Relaxed crystal structures

Cs (Fm-3m), relaxed in r2SCAN:
{"group": "Fm-3m", "cell": {"a": 7.926}, "sites": [["Cs", "4a", 0, 0, 0]]}

CsGa3 (I-4m2), relaxed in r2SCAN:
{"group": "I-4m2", "cell": {"a": 6.399, "c": 15.259}, "sites": [["Cs", "2a", 0, 0, 0], ["Cs", "4f", 0, 0.5, 0.3724], ["Ga", "2b", 0, 0, 0.5], ["Ga", "8i", 0.2091, 0, 0.2253], ["Ga", "8i", 0.3077, 0, 0.3891]]}

Cs2In3 (I4/mmm), relaxed in r2SCAN:
{"group": "I4/mmm", "cell": {"a": 6.969, "c": 16.772}, "sites": [["Cs", "4d", 0, 0.5, 0.25], ["Cs", "4e", 0, 0, 0.3881], ["In", "4e", 0, 0, 0.1391], ["In", "8i", 0.295, 0, 0]]}

Cs3NaSn4 (Cmcm), relaxed in r2SCAN:
{"group": "Cmcm", "cell": {"a": 12.42, "b": 14.137, "c": 8.729}, "sites": [["Cs", "8g", 0.2937, 0.3398, 0.25], ["Cs", "4c", 0, 0.5514, 0.25], ["Na", "4a", 0, 0, 0], ["Sn", "8g", 0.1247, 0.1167, 0.25], ["Sn", "8f", 0, 0.2597, 0.0815]]}

Cs3KSn4 (Cmcm), relaxed in r2SCAN:
{"group": "Cmcm", "cell": {"a": 12.34, "b": 14.71, "c": 9.081}, "sites": [["Cs", "8g", 0.2952, 0.3407, 0.25], ["Cs", "4c", 0, 0.555, 0.25], ["K", "4a", 0, 0, 0], ["Sn", "8g", 0.1245, 0.1333, 0.25], ["Sn", "8f", 0, 0.2699, 0.0854]]}
